Relaxed structures from a DFT study of the Si vacancy at the Si core of the basal 30° Shockley partial in SiC (P63mc)

They can include metastable forms and reference structures, such as a clean host or a free molecule. Learned potentials proposed many of the starting structures, and made any amorphous part.

The defect in the dipole's cell (C448Si447), relaxed in r2SCAN:
895
Lattice="19.1785 -20.1684 -0.681 18.2296 20.1684 0.7312 0 0 12.3107" pbc="T T T"
C 20.725 -0.31 0.032
Si 17.149 0.311 0.043
Si 20.826 -2.198 0.147
C 15.398 -0.33 0.095
Si 11.869 0.265 0.05
C 17.272 -17.957 0.178
Si 20.834 -17.333 0.186
C 20.888 -15.442 0.242
C 20.899 -5.351 0.248
Si 19.108 -4.727 0.235
C 19.058 -2.832 0.168
C 24.449 -2.792 0.201
Si 15.493 -2.219 0.199
Si 26.237 -2.155 0.243
C 15.555 -15.433 0.277
Si 19.114 -14.809 0.252
C 19.142 -12.913 0.286
C 24.502 -12.927 0.311
Si 15.587 -12.287 0.322
Si 20.926 -12.29 0.288
C 15.593 -10.403 0.325
C 20.933 -10.398 0.302
Si 17.37 -9.771 0.302
Si 22.715 -9.762 0.323
C 17.362 -7.879 0.287
C 22.707 -7.86 0.319
Si 15.583 -7.261 0.301
Si 20.92 -7.243 0.286
C 15.563 -5.376 0.276
Si 13.782 -4.756 0.315
Si 24.479 -4.694 0.284
C 13.743 -2.863 0.279
Si 10.249 -2.319 0.338
C 13.808 -12.903 0.364
C 10.257 -10.395 0.431
C 26.288 -10.404 0.382
Si 12.037 -9.777 0.377
Si 28.071 -9.768 0.447
C 12.033 -7.894 0.358
Si 10.253 -7.287 0.42
Si 26.285 -7.214 0.39
C 10.249 -5.415 0.423
C 26.281 -5.304 0.359
C 28.066 -7.857 0.47
Si 8.478 -4.786 0.496
Si 29.888 -4.694 0.531
C 8.486 -2.908 0.534
C 31.668 -5.348 0.583
C 29.926 -2.801 0.578
Si 4.996 -2.222 0.646
Si 8.666 0.247 0.591
C 3.217 -2.845 0.659
Si 31.742 -2.186 0.665
C 5.072 -0.328 0.744
C 31.892 -0.294 0.789
Si 3.323 0.312 0.77
Si 35.417 0.321 0.821
Si 30.157 0.355 0.872
C 3.425 2.202 0.866
Si 7.05 2.787 0.934
Si 33.743 2.846 0.947
C 8.847 2.114 0.988
C 30.236 2.252 1.003
C 7.09 4.684 0.993
Si 5.303 5.338 0.96
Si 7.112 7.86 1.038
Si 10.699 5.297 1.121
Si 32.022 5.376 1.065
C 10.69 7.212 1.122
Si 28.509 2.925 1.174
C 28.492 4.801 1.173
C 26.711 7.287 1.242
Si 12.473 7.854 1.205
Si 28.488 7.899 1.179
C 12.464 9.754 1.213
Si 24.927 10.397 1.232
C 24.928 12.278 1.225
Si 12.47 12.926 1.24
C 24.99 2.257 1.343
C 12.499 4.684 1.26
C 23.182 4.752 1.338
Si 16.078 5.35 1.332
Si 26.715 5.406 1.261
C 16.053 7.247 1.285
C 21.384 7.264 1.316
Si 17.828 7.877 1.308
Si 23.155 7.894 1.292
C 17.817 9.766 1.293
C 23.15 9.774 1.27
Si 14.247 10.392 1.259
Si 19.596 10.4 1.294
C 14.251 12.293 1.276
C 19.602 12.293 1.298
Si 17.825 12.916 1.304
Si 23.158 12.907 1.27
C 17.849 14.806 1.332
C 23.173 14.791 1.299
Si 16.077 15.44 1.328
Si 21.408 15.431 1.333
C 14.342 2.19 1.429
C 19.709 2.216 1.443
Si 12.525 2.786 1.357
Si 17.92 2.837 1.438
Si 23.22 2.865 1.395
C 17.867 4.726 1.366
Si 21.404 5.373 1.354
C 16.127 17.336 1.385
Si 17.918 17.964 1.405
Si 25.137 0.382 1.52
C 18 19.859 1.484
C 18.064 -0.321 1.586
C 23.38 -0.29 1.558
Si 14.454 0.298 1.607
Si 19.813 0.321 1.551
C 19.931 -17.959 1.71
Si 18.167 -17.328 1.727
C 16.396 -2.846 1.738
C 21.738 -2.818 1.707
Si 18.153 -2.21 1.694
Si 23.514 -2.176 1.709
C 12.664 -0.352 1.698
C 18.217 -15.439 1.785
Si 16.448 -14.804 1.816
Si 21.793 -14.815 1.791
C 21.819 -12.916 1.824
Si 18.253 -12.289 1.831
Si 23.607 -12.294 1.847
C 18.261 -10.401 1.839
Si 20.039 -9.767 1.838
C 14.695 -7.881 1.849
C 20.031 -7.871 1.826
Si 18.249 -7.252 1.819
C 18.227 -5.364 1.785
C 23.584 -5.333 1.824
Si 16.442 -4.739 1.797
Si 21.786 -4.715 1.782
C 27.19 -2.741 1.832
Si 12.829 -2.235 1.811
C 16.472 -12.912 1.851
Si 12.924 -12.277 1.914
C 12.927 -10.399 1.907
C 23.61 -10.397 1.867
Si 14.703 -9.772 1.867
Si 25.394 -9.761 1.912
C 25.388 -7.849 1.919
Si 12.913 -7.267 1.885
Si 23.599 -7.23 1.862
C 12.894 -5.38 1.87
Si 11.114 -4.759 1.945
Si 27.186 -4.66 1.908
Si 9.364 -9.777 1.978
C 9.362 -7.901 1.964
Si 7.589 -7.278 2.024
Si 28.964 -7.222 2.026
C 7.597 -5.402 2.045
C 28.97 -5.318 2.038
C 11.067 -2.833 1.952
Si 5.837 -4.751 2.103
Si 32.573 -4.715 2.145
Si 7.664 -2.26 2.116
Si 29.002 -2.092 2.089
C 5.875 -2.857 2.16
C 32.62 -2.819 2.205
Si 2.345 -2.209 2.208
Si 34.42 -2.198 2.248
C 7.826 -0.368 2.194
C 2.417 -0.314 2.286
C 34.509 -0.303 2.346
C 29.151 -0.236 2.253
Si 0.664 0.319 2.305
Si 6.024 0.286 2.273
Si 32.743 0.331 2.371
C 6.125 2.174 2.441
Si 4.343 2.819 2.423
C 32.847 2.222 2.48
C 4.395 4.713 2.482
Si 9.781 2.727 2.619
Si 31.098 2.866 2.554
C 9.792 4.645 2.624
C 31.129 4.754 2.61
Si 8.001 5.309 2.556
C 8.008 7.221 2.582
C 27.596 2.476 2.714
Si 29.371 5.41 2.7
C 29.377 7.29 2.708
Si 9.793 7.85 2.65
C 9.787 9.755 2.676
Si 11.569 10.394 2.741
C 25.82 4.787 2.818
Si 13.396 5.33 2.801
C 13.376 7.231 2.76
C 24.042 7.281 2.83
Si 15.154 7.868 2.812
Si 25.818 7.9 2.785
C 15.143 9.761 2.805
C 20.485 9.771 2.832
C 25.815 9.774 2.763
Si 16.924 10.396 2.828
Si 22.262 10.402 2.813
C 11.567 12.302 2.764
C 16.929 12.293 2.839
C 22.266 12.29 2.812
Si 15.149 12.919 2.824
Si 20.494 12.915 2.838
C 11.608 2.135 2.899
Si 25.831 2.896 2.857
C 15.192 4.714 2.872
C 20.527 4.736 2.905
Si 18.745 5.362 2.898
Si 24.05 5.396 2.861
C 18.721 7.256 2.855
Si 20.493 7.885 2.852
C 15.172 14.811 2.851
C 20.514 14.801 2.866
Si 18.746 15.437 2.88
C 18.792 17.33 2.935
C 17.04 2.206 2.986
C 22.355 2.23 2.953
Si 15.241 2.824 2.957
Si 20.576 2.848 2.969
C 15.407 -0.334 3.139
C 20.704 -0.311 3.109
C 25.882 -0.301 3.085
Si 17.153 0.31 3.099
Si 22.453 0.335 3.073
C 19.052 -2.834 3.247
Si 20.817 -2.199 3.225
C 17.269 -17.955 3.255
Si 20.836 -17.333 3.262
C 20.889 -15.442 3.319
Si 19.115 -14.809 3.329
C 15.564 -5.376 3.35
C 20.897 -5.353 3.326
Si 19.106 -4.729 3.313
C 13.744 -2.867 3.336
C 24.443 -2.788 3.281
Si 15.493 -2.223 3.264
Si 26.251 -2.12 3.31
Si 11.794 0.254 3.299
C 15.554 -15.432 3.354
C 13.808 -12.902 3.441
C 19.142 -12.913 3.364
C 24.5 -12.924 3.388
Si 15.586 -12.287 3.398
Si 20.926 -12.29 3.365
C 15.593 -10.403 3.399
C 20.933 -10.398 3.379
Si 17.37 -9.771 3.378
Si 22.714 -9.764 3.4
C 12.033 -7.894 3.436
C 17.363 -7.879 3.362
C 22.706 -7.862 3.396
Si 15.583 -7.261 3.378
Si 20.919 -7.244 3.364
C 26.279 -5.305 3.438
Si 13.783 -4.759 3.387
Si 24.479 -4.692 3.363
C 10.257 -10.392 3.508
C 26.288 -10.404 3.46
Si 12.037 -9.776 3.453
Si 28.071 -9.768 3.524
C 28.066 -7.855 3.548
Si 10.253 -7.289 3.488
Si 26.284 -7.214 3.468
C 10.248 -5.417 3.494
Si 8.476 -4.792 3.585
Si 29.878 -4.675 3.601
C 8.474 -2.918 3.645
C 29.902 -2.766 3.65
Si 10.229 -2.317 3.599
C 31.659 -5.338 3.659
C 3.218 -2.845 3.73
Si 4.998 -2.222 3.715
Si 31.716 -2.168 3.739
C 5.081 -0.327 3.788
Si 3.327 0.311 3.827
Si 8.594 0.261 3.84
C 31.78 -0.275 3.873
Si 35.413 0.323 3.894
Si 29.963 0.376 3.872
C 3.427 2.202 3.941
Si 7.036 2.802 4.019
Si 33.739 2.847 4.022
Si 5.3 5.343 4.038
C 8.812 2.138 4.084
C 30.187 2.25 4.085
C 7.082 4.695 4.072
Si 32.02 5.376 4.142
Si 7.112 7.86 4.115
C 10.219 -0.507 4.161
Si 28.467 2.927 4.243
Si 10.701 5.297 4.196
C 10.691 7.212 4.198
C 12.504 4.688 4.331
C 28.482 4.81 4.256
Si 26.708 5.414 4.332
C 26.708 7.294 4.319
Si 12.473 7.854 4.282
Si 28.487 7.903 4.256
C 12.464 9.755 4.29
C 23.149 9.776 4.348
Si 14.246 10.394 4.336
Si 24.926 10.398 4.309
C 24.929 12.28 4.302
Si 12.466 12.932 4.317
Si 23.158 12.908 4.346
C 24.979 2.26 4.429
Si 12.539 2.796 4.429
C 17.865 4.725 4.445
C 23.177 4.755 4.417
Si 16.077 5.349 4.411
Si 21.402 5.375 4.432
C 16.052 7.246 4.363
C 21.383 7.266 4.394
Si 17.827 7.877 4.386
Si 23.153 7.897 4.37
C 17.817 9.766 4.371
Si 19.595 10.4 4.372
C 14.248 12.296 4.353
C 19.601 12.293 4.376
Si 17.825 12.917 4.382
C 17.849 14.806 4.409
C 23.173 14.791 4.372
Si 16.076 15.441 4.404
Si 21.408 15.431 4.408
C 14.36 2.191 4.501
C 19.705 2.215 4.524
Si 17.916 2.835 4.517
Si 23.213 2.869 4.474
C 16.126 17.336 4.459
Si 17.916 17.965 4.482
C 23.325 -0.293 4.636
Si 19.8 0.32 4.632
Si 25.063 0.371 4.58
C 17.996 19.86 4.561
C 18.045 -0.321 4.667
Si 14.54 0.297 4.67
C 19.933 -17.96 4.786
Si 18.167 -17.329 4.802
C 16.384 -2.843 4.817
C 21.729 -2.823 4.784
Si 18.145 -2.21 4.773
Si 23.498 -2.177 4.782
C 12.85 -0.367 4.755
C 18.217 -15.439 4.862
Si 16.447 -14.804 4.893
Si 21.79 -14.811 4.869
C 16.472 -12.911 4.929
C 21.818 -12.914 4.902
Si 18.252 -12.289 4.908
Si 23.606 -12.294 4.926
C 18.26 -10.401 4.916
C 23.61 -10.397 4.946
Si 14.708 -9.777 4.945
Si 20.039 -9.768 4.915
C 14.706 -7.893 4.926
C 20.03 -7.871 4.904
Si 18.247 -7.252 4.897
Si 23.598 -7.232 4.939
C 12.928 -5.419 4.947
C 18.223 -5.364 4.863
C 23.581 -5.336 4.9
Si 16.437 -4.738 4.875
Si 21.782 -4.718 4.859
C 27.189 -2.735 4.913
Si 12.875 -2.262 4.885
Si 12.925 -12.274 4.991
C 12.929 -10.396 4.985
Si 25.394 -9.761 4.99
C 9.365 -7.893 5.043
C 25.387 -7.849 4.997
Si 12.93 -7.287 4.963
Si 11.154 -4.839 5.02
Si 27.184 -4.659 4.984
C 11.168 -3.009 5.022
Si 9.366 -9.773 5.057
Si 7.588 -7.28 5.103
Si 28.964 -7.22 5.102
C 7.589 -5.407 5.126
C 28.97 -5.313 5.114
Si 5.827 -4.757 5.182
Si 32.574 -4.713 5.217
C 5.842 -2.871 5.239
Si 7.601 -2.252 5.198
Si 29.008 -2.134 5.197
C 32.62 -2.816 5.27
Si 2.351 -2.209 5.285
Si 34.419 -2.197 5.319
C 7.615 -0.359 5.294
C 2.435 -0.313 5.361
C 34.5 -0.301 5.408
Si 0.671 0.318 5.379
Si 5.928 0.302 5.364
Si 32.733 0.335 5.42
C 29.127 -0.249 5.464
C 6.101 2.188 5.521
C 32.839 2.223 5.55
Si 4.333 2.831 5.503
Si 31.087 2.861 5.617
C 4.389 4.72 5.56
Si 8.003 5.31 5.633
Si 9.8 2.74 5.687
C 9.798 4.652 5.701
C 31.125 4.752 5.684
C 8.009 7.222 5.66
Si 9.793 7.849 5.728
C 27.581 2.374 5.793
Si 29.373 5.421 5.771
C 13.374 7.229 5.838
C 29.378 7.297 5.784
C 9.787 9.755 5.753
C 25.816 9.778 5.841
Si 11.569 10.395 5.818
C 11.567 12.304 5.842
C 10.245 -0.516 5.901
Si 25.832 2.933 5.925
C 25.819 4.8 5.895
Si 13.394 5.326 5.882
Si 24.049 5.402 5.937
C 18.721 7.256 5.932
C 24.041 7.285 5.908
Si 15.153 7.867 5.889
Si 20.493 7.885 5.93
Si 25.817 7.904 5.862
C 15.142 9.761 5.882
C 20.486 9.771 5.91
Si 16.924 10.396 5.906
Si 22.262 10.403 5.891
C 16.928 12.293 5.916
C 22.267 12.292 5.89
Si 15.149 12.919 5.901
Si 20.494 12.916 5.915
C 15.172 14.812 5.927
C 20.516 14.803 5.943
C 11.639 2.154 5.959
C 22.355 2.231 6.037
Si 15.237 2.823 6.038
Si 20.576 2.848 6.05
C 15.191 4.713 5.953
C 20.527 4.737 5.984
Si 18.746 5.362 5.976
Si 18.747 15.438 5.957
C 18.795 17.332 6.01
C 25.93 -0.286 6.099
Si 27.574 0.553 6.138
C 17.038 2.206 6.07
C 20.699 -0.313 6.193
Si 11.87 0.264 6.206
Si 17.15 0.311 6.2
Si 22.442 0.336 6.156
C 17.266 -17.956 6.328
Si 20.834 -17.333 6.34
C 19.051 -2.835 6.324
Si 20.815 -2.201 6.303
C 15.399 -0.33 6.251
C 15.552 -15.434 6.43
C 20.888 -15.442 6.397
Si 19.114 -14.808 6.407
C 19.142 -12.913 6.441
Si 20.926 -12.289 6.443
C 17.363 -7.879 6.442
Si 20.919 -7.245 6.442
C 15.563 -5.375 6.431
C 20.896 -5.354 6.404
Si 19.105 -4.73 6.391
Si 24.471 -4.698 6.44
C 13.743 -2.863 6.435
C 24.426 -2.803 6.357
Si 15.493 -2.22 6.355
Si 26.201 -2.14 6.369
C 13.806 -12.904 6.518
C 24.502 -12.927 6.466
Si 15.586 -12.288 6.477
C 15.593 -10.403 6.48
C 20.932 -10.398 6.457
C 26.288 -10.404 6.537
Si 12.037 -9.775 6.533
Si 17.37 -9.772 6.457
Si 22.714 -9.763 6.478
C 12.033 -7.893 6.514
C 22.706 -7.862 6.475
Si 15.583 -7.261 6.456
Si 26.284 -7.213 6.546
C 26.278 -5.301 6.516
Si 13.782 -4.756 6.47
Si 10.25 -2.319 6.494
C 10.258 -10.393 6.587
Si 28.071 -9.767 6.601
C 28.066 -7.854 6.624
Si 10.253 -7.287 6.575
C 10.249 -5.415 6.579
C 31.669 -5.345 6.736
Si 8.478 -4.786 6.652
Si 29.89 -4.693 6.681
C 8.486 -2.908 6.69
C 29.933 -2.795 6.731
Si 8.666 0.247 6.746
C 3.217 -2.845 6.813
Si 4.996 -2.222 6.801
Si 31.746 -2.187 6.817
C 5.072 -0.328 6.899
Si 3.323 0.312 6.924
C 31.871 -0.293 6.955
Si 30.135 0.347 7.01
Si 35.409 0.322 6.964
C 3.425 2.202 7.021
C 8.848 2.114 7.143
Si 7.05 2.787 7.09
Si 33.736 2.845 7.094
C 7.09 4.684 7.148
Si 5.303 5.338 7.115
C 30.201 2.244 7.164
Si 32.018 5.374 7.217
Si 7.112 7.86 7.193
Si 28.481 2.969 7.304
C 28.49 4.825 7.327
Si 10.699 5.297 7.277
C 10.69 7.212 7.277
Si 28.488 7.902 7.335
C 12.499 4.684 7.415
Si 26.711 5.42 7.409
C 16.053 7.247 7.441
C 26.709 7.296 7.396
Si 12.473 7.854 7.36
Si 23.154 7.896 7.448
C 12.464 9.755 7.367
C 17.817 9.766 7.448
C 23.149 9.776 7.426
Si 14.247 10.392 7.414
Si 19.596 10.4 7.45
Si 24.927 10.398 7.388
C 14.251 12.293 7.431
C 24.928 12.279 7.381
Si 12.47 12.927 7.394
Si 23.158 12.908 7.426
C 25 2.252 7.502
Si 12.525 2.786 7.513
C 17.867 4.726 7.523
C 23.183 4.753 7.494
Si 16.078 5.35 7.488
Si 21.405 5.373 7.511
C 21.384 7.265 7.472
Si 17.828 7.877 7.463
C 19.602 12.293 7.454
Si 17.825 12.917 7.459
C 17.849 14.806 7.486
C 23.172 14.791 7.454
Si 16.076 15.441 7.48
Si 21.408 15.431 7.488
C 16.125 17.337 7.533
Si 25.076 0.354 7.641
C 14.342 2.189 7.585
C 19.709 2.216 7.604
Si 17.92 2.837 7.596
Si 23.225 2.866 7.552
Si 17.916 17.965 7.557
C 17.994 19.86 7.632
C 18.064 -0.322 7.748
C 23.346 -0.298 7.719
Si 19.811 0.321 7.717
Si 14.455 0.298 7.763
C 19.93 -17.959 7.863
Si 18.166 -17.329 7.878
C 18.216 -15.439 7.938
Si 21.793 -14.815 7.946
C 18.226 -5.364 7.942
Si 21.782 -4.719 7.938
C 16.395 -2.846 7.895
C 21.73 -2.823 7.864
Si 18.152 -2.211 7.852
Si 23.501 -2.184 7.863
C 12.665 -0.352 7.854
Si 16.448 -14.805 7.969
C 16.472 -12.912 8.005
C 21.819 -12.916 7.98
Si 18.253 -12.289 7.986
Si 23.607 -12.294 8.003
C 18.26 -10.401 7.994
C 23.61 -10.397 8.023
Si 14.703 -9.772 8.022
Si 20.039 -9.768 7.993
C 14.695 -7.881 8.004
C 20.031 -7.871 7.983
Si 12.913 -7.267 8.041
Si 18.248 -7.253 7.975
Si 23.598 -7.232 8.018
C 12.894 -5.38 8.025
C 23.581 -5.336 7.981
Si 16.442 -4.739 7.953
C 27.205 -2.721 7.979
Si 12.829 -2.235 7.966
Si 12.924 -12.277 8.07
C 12.927 -10.399 8.063
Si 9.365 -9.777 8.134
Si 25.394 -9.761 8.067
C 9.362 -7.901 8.12
C 25.388 -7.849 8.074
Si 11.114 -4.759 8.101
Si 27.19 -4.656 8.059
C 11.068 -2.833 8.108
Si 7.589 -7.278 8.18
Si 28.965 -7.223 8.18
C 7.597 -5.402 8.201
C 28.974 -5.318 8.192
Si 5.837 -4.751 8.259
Si 32.578 -4.72 8.298
C 5.875 -2.857 8.315
Si 7.664 -2.26 8.271
Si 29.054 -2.16 8.275
C 7.826 -0.368 8.349
C 32.63 -2.823 8.356
Si 2.344 -2.209 8.362
Si 34.429 -2.2 8.4
C 2.416 -0.314 8.438
Si 6.024 0.286 8.428
C 34.522 -0.305 8.495
Si 0.663 0.319 8.455
Si 32.767 0.331 8.519
Si 27.649 0.545 8.507
C 29.289 -0.294 8.566
C 6.125 2.174 8.596
C 32.849 2.221 8.63
Si 4.343 2.819 8.578
C 4.395 4.713 8.637
Si 31.1 2.863 8.701
Si 8.001 5.309 8.712
C 8.008 7.221 8.737
Si 9.781 2.727 8.775
C 9.792 4.645 8.78
C 31.128 4.75 8.764
Si 9.793 7.85 8.805
C 9.787 9.756 8.831
C 27.629 2.362 8.878
Si 29.372 5.41 8.857
C 13.376 7.231 8.915
C 29.376 7.289 8.867
Si 25.819 7.9 8.942
C 25.816 9.774 8.92
Si 11.569 10.394 8.896
C 11.569 12.302 8.919
Si 25.862 2.918 9.003
C 15.192 4.714 9.028
C 25.832 4.789 8.969
Si 13.396 5.33 8.957
Si 24.058 5.396 9.015
C 18.722 7.255 9.01
C 24.045 7.28 8.985
Si 15.154 7.867 8.967
Si 20.495 7.884 9.008
C 15.143 9.76 8.96
C 20.486 9.77 8.988
Si 16.925 10.395 8.984
Si 22.262 10.401 8.969
C 16.93 12.292 8.994
C 22.267 12.29 8.968
Si 15.151 12.917 8.979
Si 20.494 12.915 8.993
C 15.176 14.809 9.005
C 20.514 14.802 9.021
Si 18.746 15.437 9.034
C 11.608 2.135 9.055
C 17.039 2.206 9.143
C 22.366 2.229 9.114
Si 15.24 2.824 9.113
Si 20.582 2.847 9.128
C 20.531 4.735 9.062
Si 18.748 5.361 9.054
C 18.791 17.331 9.087
C 26.079 -0.247 9.196
Si 22.47 0.336 9.242
C 15.407 -0.334 9.296
C 20.718 -0.31 9.278
Si 17.153 0.311 9.258
C 17.273 -17.956 9.407
Si 20.835 -17.334 9.416
C 19.055 -2.832 9.405
C 24.453 -2.789 9.43
Si 15.493 -2.223 9.42
Si 20.821 -2.199 9.384
C 15.556 -15.432 9.507
C 20.888 -15.443 9.474
Si 19.114 -14.809 9.484
C 19.142 -12.913 9.519
C 24.5 -12.924 9.544
Si 20.926 -12.29 9.52
C 20.932 -10.398 9.535
Si 17.37 -9.772 9.534
C 17.363 -7.879 9.518
Si 15.583 -7.262 9.534
Si 20.919 -7.244 9.521
C 15.564 -5.376 9.506
C 20.897 -5.352 9.484
Si 13.783 -4.759 9.543
Si 19.106 -4.728 9.47
Si 24.48 -4.691 9.516
C 13.744 -2.867 9.492
Si 26.243 -2.125 9.453
Si 11.793 0.254 9.454
C 13.809 -12.903 9.595
Si 15.587 -12.287 9.553
C 15.593 -10.403 9.555
C 26.288 -10.404 9.615
Si 12.037 -9.777 9.609
Si 22.714 -9.764 9.556
C 12.033 -7.894 9.591
C 22.706 -7.862 9.553
Si 10.253 -7.289 9.643
Si 26.286 -7.213 9.622
C 10.248 -5.418 9.649
C 26.283 -5.3 9.59
C 10.257 -10.394 9.665
Si 28.071 -9.768 9.679
C 28.067 -7.856 9.702
Si 8.476 -4.792 9.74
C 31.672 -5.351 9.816
Si 29.893 -4.705 9.765
C 8.474 -2.918 9.801
C 29.94 -2.81 9.818
Si 10.229 -2.317 9.754
C 3.217 -2.844 9.885
Si 4.997 -2.222 9.87
Si 31.753 -2.189 9.903
C 5.08 -0.327 9.942
C 31.881 -0.295 10.05
Si 3.326 0.311 9.981
Si 8.594 0.261 9.995
Si 35.425 0.321 10.048
Si 30.138 0.353 10.099
C 3.427 2.201 10.096
C 8.812 2.138 10.24
C 30.225 2.238 10.249
Si 7.036 2.802 10.175
Si 33.746 2.848 10.174
C 7.082 4.694 10.227
Si 5.3 5.342 10.193
C 10.219 -0.507 10.316
Si 32.023 5.377 10.295
Si 7.111 7.86 10.271
Si 28.499 2.908 10.397
C 28.488 4.784 10.416
Si 10.7 5.297 10.351
C 10.691 7.212 10.353
Si 12.473 7.853 10.437
Si 28.488 7.901 10.413
C 12.464 9.754 10.445
C 12.504 4.688 10.487
Si 26.717 5.406 10.49
C 16.052 7.245 10.518
C 21.386 7.264 10.55
C 26.712 7.287 10.475
Si 17.828 7.876 10.541
Si 23.157 7.894 10.526
C 17.817 9.765 10.526
C 23.15 9.774 10.504
Si 14.248 10.391 10.492
Si 19.596 10.399 10.527
Si 24.927 10.397 10.465
C 14.252 12.291 10.508
C 19.602 12.292 10.532
C 24.929 12.279 10.458
Si 12.472 12.923 10.472
Si 17.826 12.916 10.538
Si 23.158 12.908 10.502
C 23.173 14.791 10.527
C 25.02 2.263 10.579
Si 12.538 2.796 10.584
Si 23.235 2.865 10.629
C 17.866 4.725 10.6
C 23.189 4.751 10.571
Si 16.077 5.349 10.566
Si 21.409 5.372 10.588
C 17.85 14.805 10.565
Si 16.078 15.439 10.56
Si 21.408 15.431 10.563
C 16.13 17.334 10.614
Si 17.92 17.964 10.637
Si 25.169 0.383 10.716
C 14.358 2.191 10.657
C 19.707 2.215 10.679
Si 17.917 2.835 10.673
C 18.004 19.859 10.714
C 18.049 -0.319 10.825
C 23.415 -0.288 10.795
Si 14.538 0.297 10.825
Si 19.807 0.32 10.792
C 19.934 -17.961 10.942
C 21.745 -2.816 10.939
Si 18.147 -2.209 10.93
Si 23.522 -2.178 10.939
C 12.848 -0.367 10.911
Si 18.168 -17.33 10.959
C 18.217 -15.44 11.017
Si 16.448 -14.805 11.049
Si 21.789 -14.812 11.025
C 18.224 -5.363 11.019
Si 16.438 -4.737 11.031
Si 21.788 -4.715 11.014
C 16.386 -2.842 10.973
Si 12.874 -2.262 11.04
C 16.472 -12.911 11.084
C 21.818 -12.914 11.058
Si 12.925 -12.277 11.147
Si 18.253 -12.289 11.064
Si 23.606 -12.294 11.081
C 12.928 -10.399 11.14
C 18.26 -10.401 11.072
C 23.61 -10.397 11.101
Si 14.707 -9.778 11.1
Si 20.039 -9.767 11.071
Si 25.394 -9.761 11.145
C 14.705 -7.894 11.082
C 20.03 -7.871 11.06
Si 12.93 -7.288 11.118
Si 18.247 -7.252 11.052
Si 23.599 -7.23 11.094
C 12.928 -5.42 11.103
C 23.586 -5.333 11.055
Si 27.189 -4.662 11.138
C 27.2 -2.731 11.065
Si 9.366 -9.774 11.212
C 9.365 -7.893 11.198
C 25.389 -7.849 11.151
Si 11.154 -4.839 11.175
C 11.168 -3.009 11.177
Si 7.588 -7.28 11.258
Si 28.964 -7.226 11.259
C 7.589 -5.407 11.281
C 28.972 -5.323 11.272
Si 5.827 -4.757 11.337
Si 29.037 -2.168 11.346
Si 32.579 -4.722 11.378
C 5.842 -2.87 11.395
C 32.633 -2.827 11.437
Si 7.601 -2.252 11.353
Si 2.352 -2.209 11.441
C 7.614 -0.359 11.449
Si 34.431 -2.2 11.48
C 2.436 -0.314 11.517
Si 0.673 0.317 11.537
Si 5.927 0.302 11.519
C 29.21 -0.28 11.583
C 34.536 -0.306 11.572
Si 32.787 0.333 11.594
C 6.1 2.188 11.676
C 32.862 2.223 11.707
Si 4.332 2.831 11.659
C 4.388 4.72 11.716
Si 9.8 2.74 11.842
Si 31.117 2.87 11.781
C 31.135 4.755 11.839
Si 8.003 5.31 11.789
C 8.008 7.221 11.815
C 9.797 4.652 11.856
Si 29.377 5.409 11.929
C 29.378 7.288 11.94
Si 9.793 7.849 11.883
C 9.787 9.755 11.909
C 27.619 2.308 11.977
Si 13.394 5.326 12.038
C 13.374 7.229 11.994
Si 15.154 7.866 12.045
Si 25.821 7.898 12.019
C 15.143 9.759 12.038
C 25.817 9.774 11.997
Si 11.569 10.393 11.974
Si 22.262 10.402 12.046
C 11.569 12.3 11.997
C 22.268 12.291 12.045
C 10.244 -0.516 12.056
C 11.639 2.154 12.114
Si 25.853 2.911 12.098
C 15.191 4.713 12.108
C 20.531 4.735 12.138
C 25.835 4.78 12.052
Si 18.748 5.361 12.131
Si 24.059 5.392 12.095
C 18.722 7.255 12.087
C 24.047 7.277 12.064
Si 20.495 7.884 12.085
C 20.486 9.77 12.065
Si 16.924 10.395 12.061
C 16.93 12.291 12.072
Si 15.151 12.916 12.057
Si 20.494 12.915 12.071
C 15.176 14.808 12.084
C 20.516 14.802 12.099
Si 18.747 15.437 12.113
Si 27.717 0.503 12.243
C 17.037 2.206 12.223
C 22.365 2.229 12.184
Si 15.237 2.823 12.193
Si 20.582 2.847 12.201
C 18.795 17.332 12.167
C 26.074 -0.266 12.334
Si 22.482 0.337 12.307
